Relaxed surfaces of ScAgAl5 (P4/mmm)

Miller indices refer to the conventional cell with roughly a = 4.2 Å, c = 7.1 Å. A slab's termination, or an adsorbate's site, needn't be the most stable one. Unless it was free, the lattice is the bulk crystal's, which may come from another functional.

A (112) slab (5 Ag, 25 Al and 5 Sc atoms), relaxed in r2SCAN:
35
Lattice="6.0554 0 0 0 9.1063 0 0 0 24.2312" pbc="T T F"
Al 1.463 2.617 7.356
Al 4.592 2.617 7.356
Ag 3.028 0.527 7.511
Al 1.5 7.514 7.547
Al 4.556 7.514 7.547
Al 3.028 5.068 7.572
Sc 0 5.051 7.666
Al 1.507 0.639 9.603
Al 4.548 0.639 9.603
Al 0 3.078 9.866
Sc 3.028 3.063 9.931
Ag 0 7.626 9.862
Al 1.556 5.548 9.967
Al 4.5 5.548 9.967
Al 1.52 7.731 11.946
Al 4.536 7.731 11.946
Sc 0 1.053 12.116
Al 3.028 1.053 12.116
Ag 3.028 5.606 12.116
Al 1.52 3.482 12.285
Al 4.536 3.482 12.285
Al 1.556 5.664 14.265
Al 4.5 5.664 14.265
Sc 3.028 8.15 14.3
Ag 0 3.587 14.369
Al 0 8.135 14.365
Al 1.507 1.467 14.628
Al 4.548 1.467 14.628
Sc 0 6.161 16.566
Ag 3.028 1.579 16.72
Al 1.5 3.698 16.684
Al 4.556 3.698 16.684
Al 3.028 6.144 16.659
Al 1.463 8.595 16.876
Al 4.592 8.595 16.876

A (001) slab (4 Ag, 20 Al and 4 Sc atoms), relaxed in r2SCAN:
28
Lattice="6.0554 0 0 0 6.0554 0 0 0 28.5024" pbc="T T F"
Ag 0 0 7.67
Al 1.611 1.611 8.787
Al 4.445 1.611 8.787
Al 1.611 4.445 8.787
Al 4.445 4.445 8.787
Sc 0 0 10.817
Al 3.028 0 10.805
Al 0 3.028 10.805
Sc 3.028 3.028 10.834
Al 1.497 1.497 12.739
Al 4.559 1.497 12.739
Al 1.497 4.559 12.739
Al 4.559 4.559 12.739
Ag 3.028 3.028 14.203
Ag 0 0 14.3
Al 1.531 1.531 15.763
Al 4.524 1.531 15.763
Al 1.531 4.524 15.763
Al 4.524 4.524 15.763
Sc 0 0 17.669
Al 3.028 0 17.698
Al 0 3.028 17.698
Sc 3.028 3.028 17.685
Al 1.417 1.417 19.715
Al 4.639 1.417 19.715
Al 1.417 4.639 19.715
Al 4.639 4.639 19.715
Ag 3.028 3.028 20.832

A (113) slab (12 Ag, 60 Al and 12 Sc atoms), relaxed in r2SCAN:
84
Lattice="11.7441 0 0 -3.1222 11.7013 0 0 0 25.7883" pbc="T T F"
Ag 2.239 0.589 7.602
Al 3.627 2.696 7.655
Al 1.382 11.174 7.656
Al 2.864 5.381 7.927
Al 2.059 8.468 7.925
Al 6.27 1.674 8.319
Al 4.705 7.521 8.303
Sc 5.5 4.588 8.438
Sc 3.955 10.468 8.43
Al 7.42 6.648 8.74
Al 8.982 0.831 8.797
Al 8.182 3.77 8.773
Al 6.644 9.617 8.767
Ag 10.562 2.863 9.145
Ag 9.021 8.627 9.135
Al 0.477 4.865 9.424
Al -0.281 7.724 9.419
Al 1.222 1.969 9.499
Al -1.081 10.598 9.504
Sc 3.886 1.037 10.243
Al 3.187 3.951 10.294
Sc 2.292 6.879 10.289
Al 1.614 9.863 10.288
Al 6.633 0.27 10.786
Al 5.887 3.066 10.787
Al 5.053 6.098 10.767
Al 4.298 8.935 10.764
Ag 7.455 5.144 11.033
Ag 5.914 10.957 11.036
Al 10.677 1.295 11.237
Al 8.346 10.024 11.248
Al 9.898 4.215 11.251
Al 9.112 7.148 11.264
Al 1.581 0.42 11.981
Sc 0.805 3.349 12.035
Al 0.018 6.273 11.996
Sc -0.752 9.2 12.04
Al 3.473 2.453 12.684
Al 2.664 5.411 12.693
Al 1.886 8.338 12.692
Al 1.116 11.305 12.683
Ag 5.942 1.584 12.925
Ag 4.313 7.419 12.863
Al 8.369 0.666 13.096
Al 7.591 3.592 13.095
Al 6.782 6.551 13.104
Al 6.017 9.4 13.106
Sc 7.885 11.505 13.748
Al 10.237 2.731 13.793
Sc 9.45 5.655 13.754
Al 8.674 8.583 13.807
Al 1.143 1.855 14.524
Al 0.357 4.789 14.538
Al -1.213 10.681 14.54
Al -0.422 7.708 14.551
Ag 2.8 3.859 14.755
Ag 1.219 9.748 14.753
Al 5.957 0.069 15.024
Al 5.202 2.906 15.021
Al 4.368 5.937 15.001
Al 3.622 8.734 15.002
Sc 7.963 2.124 15.499
Al 7.068 5.052 15.494
Sc 6.369 7.967 15.545
Al 5.519 10.841 15.5
Al 9.033 7.035 16.289
Al 8.214 10.106 16.285
Al 10.536 1.28 16.369
Al 9.778 4.139 16.364
Ag -0.307 6.141 16.644
Ag 1.234 0.377 16.654
Al 2.835 2.356 17.048
Al 2.073 5.233 17.015
Al 1.273 8.173 16.991
Al 0.489 11.088 17.021
Sc 4.755 4.415 17.35
Sc 3.177 10.237 17.358
Al 5.55 1.483 17.485
Al 3.985 7.33 17.469
Al 8.196 0.535 17.863
Al 7.391 3.622 17.862
Al 6.627 6.307 18.133
Al 5.751 9.531 18.132
Ag 8.016 8.414 18.186
